Relaxed structures: amorphous In32Zn30Zr23Hf15 oxide

A learned potential made each cell by melting and quenching, and DFT then relaxed it at 0 K.

A cell of the glass, with its volume free (Hf6In12O60Zn12Zr9), relaxed in r2SCAN+rVV10:
99
Lattice="10.7556 0 0 0 10.7556 0 0 0 10.7556" pbc="T T T"
O 0.529 5.386 0.291
Zr 8.356 10.682 0.47
Zn 5.889 2.154 0.671
Hf 0.891 9.587 0.674
Zn 9.992 2.587 0.917
O 8.758 4.092 0.918
O 9.377 7.11 0.911
O 7.275 8.919 0.955
Zr 4.736 10.215 0.989
In 2.43 6.08 1.453
O 6.495 0.477 1.574
In 2.525 2.429 1.613
Zr 5.754 4.895 1.573
O 5.143 6.742 1.709
O 9.813 9.633 1.768
O 8.939 1.3 1.886
O 4.056 1.194 2.048
O 3.67 4.306 1.968
Zr 9.734 5.42 2.015
O 1.538 8.064 1.991
O 1.362 0.142 2.193
O 0.563 2.65 2.33
O 7.546 5.853 2.499
Zr 8.417 8.203 2.569
O 4.162 9.188 2.646
O 6.445 3.363 2.687
O 0.875 5.165 2.925
Zr 10.368 0.46 3.301
In 7.26 1.494 3.342
Zn 2.26 9.503 3.322
Hf 4.867 7.513 3.518
O 3.098 6.521 3.611
O 9.805 7.175 3.634
O 9.302 4.363 3.823
Zn 1.129 6.97 3.77
O 6.817 8.042 3.804
O 8.355 10.013 3.814
Zn 4.04 0.931 4.062
Zn 3.498 4.587 4.102
Hf 0.337 3.537 4.309
Zr 7.371 4.761 4.28
O 9.161 1.75 4.404
O 5.885 0.374 4.479
O 5.36 5.554 4.521
O 1.012 1.674 4.675
O 3.886 2.773 4.692
O 0.201 9.902 4.686
O 2.958 10.284 4.973
Zr 6.915 9.589 5.236
O 7.087 2.929 5.262
Zn 10.176 8.284 5.313
O 1.784 4.514 5.416
O 1.306 7.701 5.567
O 5.152 8.324 5.597
O 7.58 5.676 6.048
In 1.319 0.18 6.175
In 5.219 2.88 6.216
O 10.269 3.353 6.334
O 8.546 8.467 6.341
Zn 3.352 8.83 6.274
Zr 8.789 2.019 6.365
In 5.326 6.366 6.623
O 7.376 0.25 6.808
Zn 1.445 3.233 6.939
In 1.636 6.131 6.856
O 10.017 0.456 7.209
O 3.442 7.099 7.421
O 4.893 4.503 7.475
Hf 8.502 6.687 7.467
O 4.786 1.442 7.614
O 1.666 1.546 7.796
O 10.55 6.526 7.76
O 7.549 2.709 7.893
O 2.69 9.772 7.879
Zn 8.889 9.763 7.908
O 6.568 7.114 8.116
O 1.996 4.567 8.255
Hf 6.537 1.047 8.579
Zn 0.017 1.179 8.875
In 3.219 0.804 9.007
O 8.908 8.134 9.078
O 8.658 5.569 9.188
In 3.907 4.45 9.316
In 3.103 8.132 9.3
O 7.42 10.16 9.332
O 10.252 2.82 9.728
In 8.199 3.677 9.681
Zn 1.049 3.942 9.824
In 6.804 8.157 9.841
Hf 10.293 6.8 9.865
O 1.064 8.112 9.969
O 5.044 0.887 10.097
O 4.859 8.798 10.212
O 7.597 1.746 10.284
O 2.696 2.804 10.268
O 3.32 6.198 10.307
O 10.3 10.714 10.28
O 5.757 3.993 10.513
O 2.723 10.278 10.732

A cell of the glass, with its volume free (Hf6In12O59Zn11Zr9), relaxed in r2SCAN+rVV10:
97
Lattice="10.7262 0 0 0 10.7262 0 0 0 10.7262" pbc="T T T"
In 10.277 3.963 0.147
O 3.814 5.723 0.112
O 5.501 8.857 0.227
Zn 4.565 3.891 0.372
O 5.91 1.152 0.663
O 2.902 8.341 0.662
O 0.272 10.031 0.684
O 1.226 5.154 0.758
O 1.173 2.289 0.996
O 8.974 2.572 1.004
In 4.895 7.101 1.229
O 0.305 7.504 1.243
O 8.43 10.52 1.43
In 10.206 1.027 1.515
In 4.51 10.338 1.511
Zr 9.347 8.706 1.621
O 9.496 5.306 1.705
O 3.843 3.094 1.935
Zn 1.653 9.224 1.976
O 5.992 5.579 2.27
In 7.085 1.184 2.43
O 2.744 0.173 2.535
Hf 0.6 5.89 2.607
O 7.791 7.734 2.609
Hf 2.272 2.132 2.804
Zr 7.961 5.525 2.945
O 4.651 8.189 3
O 5.939 10.353 3.13
O 6.733 3.228 3.194
O 0.306 1.53 3.37
Zr 4.865 4.094 3.398
O 1.761 7.49 3.389
O 10.337 9.573 3.382
O 1.358 4.15 3.49
O 8.455 1.444 3.892
O 3.732 5.648 3.918
O 9.964 6.521 3.971
Zr 6.606 8.65 4.029
O 8.969 4.174 4.303
O 3.538 2.623 4.418
Zn 0.02 3.152 4.613
Hf 3.47 7.582 4.576
Zn 0.358 8.251 4.675
Hf 9.894 0.4 4.789
O 7.522 6.403 4.804
Zr 7.535 2.856 5.18
Zn 2.367 4.731 5.232
O 8.012 9.59 5.154
O 5.643 4.102 5.398
O 5.353 7.861 5.511
O 6.131 1.41 5.683
O 2.308 8.927 5.71
O 0.732 1.489 5.756
Zr 9.364 5.691 5.838
O 0.293 4.495 6.053
O 2.896 6.424 6.194
O 10.585 9.797 6.199
Zr 4.409 2.433 6.336
In 6.125 6.053 6.281
O 8.853 1.538 6.37
O 10.677 7.228 6.449
Zr 1.728 0.015 6.745
O 7.989 4.28 6.718
O 3.022 3.866 6.947
In 8.908 8.782 6.851
O 3.435 0.925 7.141
O 8.227 6.886 7.386
Hf 1.771 7.526 7.439
In 7.086 0.731 7.496
Zn 1.13 4.062 7.702
O 5.742 2.597 7.986
Zn 9.878 1.808 8.075
O 5.74 5.449 8.172
O 2.125 9.375 8.28
O 8.362 9.988 8.407
O 0.656 0.626 8.525
In 3.74 5.119 8.615
O 1.639 5.698 8.64
Hf 7.18 4.023 8.661
O 3.417 7.341 8.807
O 5.698 10.468 8.757
O 8.114 2.136 8.891
O 0.349 3.081 9.114
O 0.356 7.767 9.198
In 9.185 6.863 9.296
In 4.01 9.276 9.347
Zn 4.899 1.508 9.527
O 8.908 4.88 9.483
Zn 0.481 9.706 9.544
O 3.562 3.121 9.577
In 1.957 1.809 9.847
Zn 7.122 9.533 9.948
O 3.437 0.343 10.363
O 6.375 3.883 10.479
Zr 1.864 6.8 10.511
O 8.402 8.166 10.608
Zn 7.415 2.204 10.706

A cell of the glass, with its volume free (Hf6In14O63Zn12Zr9), relaxed in r2SCAN+rVV10:
104
Lattice="10.8322 0 0 0 10.8322 0 0 0 10.8322" pbc="T T T"
O 7.658 1.303 0.178
In 3.809 3.85 0.238
O 8.332 4.018 0.3
Zn 10.328 7.154 0.513
O 3.324 8.237 0.587
O 10.611 0.671 0.757
O 3.054 5.678 0.92
Zn 7.506 10.39 0.9
O 5.678 4.556 0.98
O 6.154 7.229 0.989
Zn 6.432 2.669 1.205
O 0.569 9.02 1.157
O 10.557 3.203 1.339
O 8.514 6.404 1.292
Hf 1.387 1.799 1.546
O 2.69 0.203 1.591
O 5.786 9.893 1.577
Zn 4.744 6.16 1.844
O 8.63 9.214 1.969
O 2.581 3.352 2.125
Zr 2.37 8.994 2.086
Hf 9.236 4.643 2.277
O 0.006 6.167 2.258
Hf 10.209 10.376 2.49
In 1.834 5.295 2.616
Zr 7.438 7.725 2.708
O 5.353 2.199 2.809
In 4.66 0.208 2.897
O 7.631 3.548 2.89
O 2.473 7.206 3.311
O 8.896 0.752 3.404
O 0.756 1.073 3.363
O 4.655 5.523 3.654
O 0.603 9.332 3.73
Zn 7.21 1.578 3.802
O 8.174 6.121 3.767
Zn 0.403 7.43 3.764
O 3.481 9.474 3.78
In 3.599 3.21 3.876
O 10.208 3.982 3.96
O 5.906 7.926 4.042
Zn 10.079 2.029 4.266
O 3.381 1.22 4.438
In 6.318 4.378 4.372
O 6.078 0.038 4.521
O 2.055 4.546 4.609
Hf 4.027 7.432 4.807
O 8.407 8.635 4.814
Zr 2.082 10.535 5.114
O 10.69 6.456 5.253
O 6.882 2.497 5.471
O 4.558 3.557 5.623
Zr 0.33 4.343 5.776
Zr 8.589 6.636 5.768
Zr 6.642 9.454 5.845
O 2.33 8.469 5.854
Zn 9.701 9.655 5.936
In 4.892 1.462 6.118
O 7.089 5.218 6.09
O 0.328 10.802 6.146
O 9.904 2.543 6.171
O 4.876 8.671 6.255
O 4.071 6.131 6.411
O 3.197 0.131 6.737
O 1.635 2.981 6.781
In 8.098 3.47 6.829
O 9.493 5.086 6.991
In 0.983 7.431 7.007
Zr 3.21 4.337 7.072
O 7.18 7.612 7.075
O 9.828 7.949 7.157
O 6.081 0.204 7.265
O 1.412 5.457 7.257
O 8.279 10.015 7.303
In 0.231 1.532 7.648
Zn 5.632 6.451 7.658
In 3.599 9.201 7.835
O 4.219 2.594 7.914
O 7.537 2.536 8.582
Hf 8.438 8.287 8.639
Zr 7.464 0.483 8.712
O 1.785 8.382 8.758
O 1.494 0.475 8.938
Zn 9.962 5.363 8.863
Zn 5.751 3.241 8.96
O 6.062 5.114 9.047
O 4.546 7.568 9.013
O 9.531 0.749 9.063
O 10.42 3.326 9.085
O 3.121 4.766 9.161
In 3.396 1.262 9.346
O 8.371 6.417 9.343
O 4.365 10.33 9.43
Zn 1.276 4.115 9.658
O 7.19 9.513 9.805
In 2.68 6.786 9.904
O 9.875 8.52 9.972
In 0.491 9.912 9.977
O 0.577 5.949 10.088
O 5.006 2.246 10.514
Zr 9.428 2.327 10.59
O 2.119 2.548 10.552
In 5.192 8.869 10.639
Hf 7.098 5.597 10.726

A cell of the glass, with its volume free (Hf6In12O60Zn12Zr9), relaxed in r2SCAN+rVV10:
99
Lattice="10.7773 0 0 0 10.7773 0 0 0 10.7773" pbc="T T T"
O 3.648 2.893 0.013
Hf 8.748 9.67 0.001
O 0.919 3.187 0.052
O 7.539 8.05 0.376
O 10.412 0.166 0.533
In 9.97 2.198 0.645
O 5.353 5.48 0.566
In 10.736 6.515 0.629
O 8.107 3.202 0.815
Zr 4.095 0.871 0.866
O 7.999 0.463 1.007
O 5.857 1.822 1.344
Zn 3.237 5.703 1.308
O 9.819 8.451 1.431
In 1.989 3.199 1.842
O 1.744 9.696 1.78
O 9.107 5.691 2.011
O 3.917 7.334 1.96
O 4.839 10.195 2.153
Zn 10.609 10.006 2.273
Zn 5.48 5.127 2.441
O 1.107 6.189 2.364
Zr 8.132 7.495 2.356
Zn 2.117 7.902 2.444
Zr 6.749 0.437 2.642
O 0.098 2.636 2.574
Zn 8.07 3.905 2.566
O 3.099 1.567 2.683
O 3.532 4.306 2.695
O 7.159 9.242 2.925
O 6.386 6.746 2.988
Zr 5.063 8.385 3.149
O 6.3 3.793 3.537
In 2.259 10.626 3.688
O 8.178 1.148 3.906
In 4.53 2.675 3.892
In 10.404 5.585 3.86
O 0.089 10.703 3.982
O 9.317 7.522 4.147
O 3.091 8.663 4.128
O 9.049 3.969 4.275
O 5.625 0.805 4.376
In 10.11 1.975 4.442
O 5.697 8.385 5.146
Zn 10.097 9.21 5.132
Zn 7.334 4.145 5.284
Zn 7.802 7.624 5.444
O 3.085 0.376 5.476
O 0.786 5.221 5.506
O 3.659 3.256 5.641
Zn 4.619 10.023 5.607
Zr 7.267 0.769 5.801
O 3.606 6.134 5.817
O 8.285 9.586 5.926
O 0.685 2.039 6.027
O 6.79 5.93 5.956
Zn 2.34 7.881 5.96
O 6.578 2.654 6.231
O 0.88 9.143 6.204
O 9.013 1.406 6.459
Hf 2.42 4.608 6.493
Hf 5.19 7.026 6.679
In 1.561 0.238 6.919
O 5.675 0.131 7.104
O 9.092 7.135 7.134
O 3.926 8.587 7.116
In 4.8 2.273 7.214
O 9.137 4.301 7.325
O 1.786 6.513 7.63
Zr 10.083 2.533 7.701
Zn 7.772 5.679 7.66
In 10.61 5.795 7.738
In 8.474 8.991 7.921
O 1.012 3.807 8.016
O 3.318 1.082 8.135
O 6.559 8.033 8.06
O 3.497 3.743 8.189
O 4.601 6.176 8.488
Zr 4.369 10.042 8.6
O 0.643 1.144 8.677
O 2.292 9.477 8.742
O 5.928 2.791 9.101
Zr 2.823 7.264 9.218
O 7.786 10.586 9.249
Hf 2.157 2.504 9.32
O 6.925 5.303 9.321
O 8.899 2.346 9.444
O 10.097 9.165 9.365
Zr 4.808 4.419 9.711
O 9.919 5.678 9.77
O 4.395 8.453 9.94
In 6.08 7.171 10
O 5.315 0.312 10.086
Zn 8.472 4.412 10.067
Hf 7.037 1.561 10.233
O 2.813 5.518 10.267
Hf 1.124 9.867 10.318
O 2.394 0.675 10.593
O 1.432 7.843 10.646

A cell of the glass, with its volume free (Hf6In12O60Zn12Zr9), relaxed in r2SCAN+rVV10:
99
Lattice="10.7949 0 0 0 10.7949 0 0 0 10.7949" pbc="T T T"
O 8.508 10.254 0.136
In 0.263 0.752 0.19
O 0.497 4.195 0.154
O 7.395 7.678 0.297
O 8.654 5.14 0.573
O 4.932 6.73 0.793
O 5.19 9.61 0.853
Hf 6.811 5.687 0.976
O 3.18 4.563 1.059
O 9.857 2.022 1.256
O 3.819 1.333 1.493
Zn 9.486 6.747 1.622
O 2.221 8.077 1.653
In 7.243 9.665 1.68
Hf 1.386 4.479 1.935
Zn 4.187 8.239 1.884
O 1.174 0.085 2.012
Zn 5.499 2.099 2.146
O 6.077 4.034 2.131
O 0.373 6.132 2.337
Zn 8.429 1.732 2.429
O 6.827 0.803 2.461
O 9.134 8.559 2.595
Zn 4.256 4.505 2.837
O 7.655 6.15 2.845
O 1.222 2.843 3.022
Hf 2.579 1.23 3.067
In 10.5 9.999 3.231
Zr 1.758 7.252 3.445
O 6.355 8.821 3.364
O 2.604 5.407 3.51
O 8.963 3.291 3.571
O 3.973 2.649 3.732
O 3.78 7.918 3.85
O 9.226 0.626 4.057
In 7.308 4.424 4.074
In 7.781 7.574 4.315
O 3.622 10.696 4.275
Zr 10.5 2.415 4.519
O 5.229 4.907 4.633
O 1.022 8.99 4.553
O 1.198 0.9 4.656
Hf 5.042 9.298 4.824
O 6.592 2.511 4.899
O 0.525 6.487 5.015
Zn 4.243 6.446 5.097
Zr 7.739 1.118 5.64
Zr 4.668 3.107 5.6
O 9.011 8.553 5.641
O 0.063 3.906 5.732
O 7.914 5.714 5.692
O 5.867 7.581 5.756
O 6.586 10.245 5.851
Zr 2.32 10.725 6.036
Hf 0.044 8.032 6.132
O 9.451 1.852 6.309
O 2.975 3.839 6.323
Hf 1.464 5.121 6.4
O 2.827 6.683 6.393
O 3.827 1.418 6.674
O 3.973 9.498 6.652
O 5.845 4.081 7.214
In 6.288 6.131 7.245
Zn 7.615 8.941 7.154
O 1.329 9.206 7.205
Zn 9.029 5.69 7.254
O 1.286 1.117 7.355
O 0.114 6.484 7.537
Zn 5.269 0.128 7.591
O 6.925 1.542 7.583
Zn 10.312 2.838 7.722
In 3.091 8.01 7.962
O 7.925 7.191 8.147
O 9.151 9.822 8.106
O 1.249 4.005 8.214
Zr 2.64 2.375 8.326
Zn 0.152 10.605 8.282
O 9.445 4.428 8.676
O 4.835 6.875 8.652
O 6.437 9.752 8.693
Zr 5.871 3.022 8.967
O 4.619 1.351 9.131
O 3.878 3.809 9.114
In 7.983 0.562 9.213
O 9.918 1.612 9.264
Zr 0.298 5.546 9.507
O 2.204 6.478 9.535
O 3.359 9.079 9.738
In 9.042 8.5 9.831
O 2.052 1.381 9.993
In 5.62 8.338 9.998
O 0.342 9.692 10.023
O 5.996 4.792 10.107
O 7.287 2.336 10.24
Zr 3.93 5.482 10.205
In 3.744 0.154 10.627
In 9.155 3.298 10.571
O 10.426 7.143 10.56
Zn 1.537 8.347 10.698

A cell of the glass, with its volume free (Hf6In14O63Zn12Zr9), relaxed in r2SCAN+rVV10:
104
Lattice="10.8945 0 0 0 10.8945 0 0 0 10.8945" pbc="T T T"
O 4.822 8.938 0.04
O 6.678 0.062 0.092
In 2.141 1.264 0.429
O 9.031 5.857 0.521
O 3.945 2.777 0.621
In 4.955 6.937 0.588
O 9.602 0.598 0.834
In 10.559 4.299 0.827
O 6.003 5.205 1.171
O 2.916 7.46 1.208
Zr 10.715 9.796 1.17
O 6.258 2.331 1.433
Zn 3.514 9.354 1.423
Zr 6.927 9.433 1.45
Zn 8.18 1.767 1.509
O 1.831 10.344 1.611
O 8.832 8.922 1.887
O 2.912 4.577 2.072
Hf 4.936 3.897 2.236
O 5.993 7.9 2.339
In 9.558 6.993 2.358
O 4.555 10.703 2.437
O 1.626 2 2.47
O 0.084 5.4 2.508
O 0.403 8.237 2.628
O 9.339 2.904 2.722
In 1.902 6.431 2.679
O 7.409 0.235 2.849
Zn 2.702 0.457 3.161
Zn 10.75 1.662 3.225
O 4.027 2.381 3.437
Zr 5.657 1.098 3.481
O 8.161 5.87 3.453
O 10.497 10.676 3.702
O 6.452 3.172 3.77
Hf 2.315 3.359 3.957
O 4.597 5.243 4
Zr 8.373 3.969 4.19
In 6.847 7.298 4.22
O 2.433 7.778 4.267
Zr 0.805 9.105 4.509
O 1.933 5.242 4.566
In 8.543 10.859 4.579
O 8.219 8.829 4.712
O 2.384 10.403 4.745
O 0.716 2.52 4.875
O 10.454 7.518 5.164
O 5.428 0.31 5.261
O 5.18 7.832 5.251
O 8.653 1.982 5.441
In 5.309 3.982 5.511
Zn 0.324 5.822 5.515
Zr 3.471 6.542 5.52
O 9.78 4.548 5.67
O 3.278 3.13 5.847
O 7.241 4.674 5.784
In 4.094 9.728 5.769
O 7.677 7.077 6.546
Zr 10.494 2.642 6.557
Hf 9.138 8.523 6.566
O 0.302 9.34 6.682
O 8.132 10.559 6.676
O 5.872 2.557 6.842
O 3.356 8.134 6.846
O 4.785 5.571 6.98
O 1.798 6.067 6.987
Zn 5.812 7.311 7.198
Zn 2.422 4.159 7.271
Zr 8.402 5.229 7.295
Hf 7.542 1.555 7.359
In 4.11 1.684 7.492
Zn 1.529 7.973 7.472
O 3.097 10.812 7.49
O 8.742 3.166 7.806
O 0.576 3.833 7.783
O 10.817 1.176 7.873
O 9.931 6.585 7.931
O 5.707 8.946 8.157
Zn 1.096 10.521 8.208
O 8.792 8.919 8.524
O 5.885 0.716 8.564
Zn 0.536 5.567 8.581
O 3.443 3.32 8.698
Zn 5.057 4.652 8.72
O 7.465 5.757 9.028
O 8.374 0.782 9.093
In 3.91 9.558 9.098
O 1.998 8.738 9.185
Hf 7.162 9.94 9.174
O 6.164 3.286 9.615
Zr 10.079 1.524 9.849
In 8.995 7.31 9.857
O 4.083 5.768 9.996
O 0.631 0.091 10.197
O 3.724 0.543 10.182
O 1.063 5.593 10.422
Hf 5.441 1.639 10.523
In 2.732 4.262 10.61
Zn 1.589 7.517 10.619
O 7.364 8.447 10.606
O 0.897 2.869 10.702
In 7.46 4.505 10.716
O 9.027 3.111 10.843
O 10.648 8.224 10.851
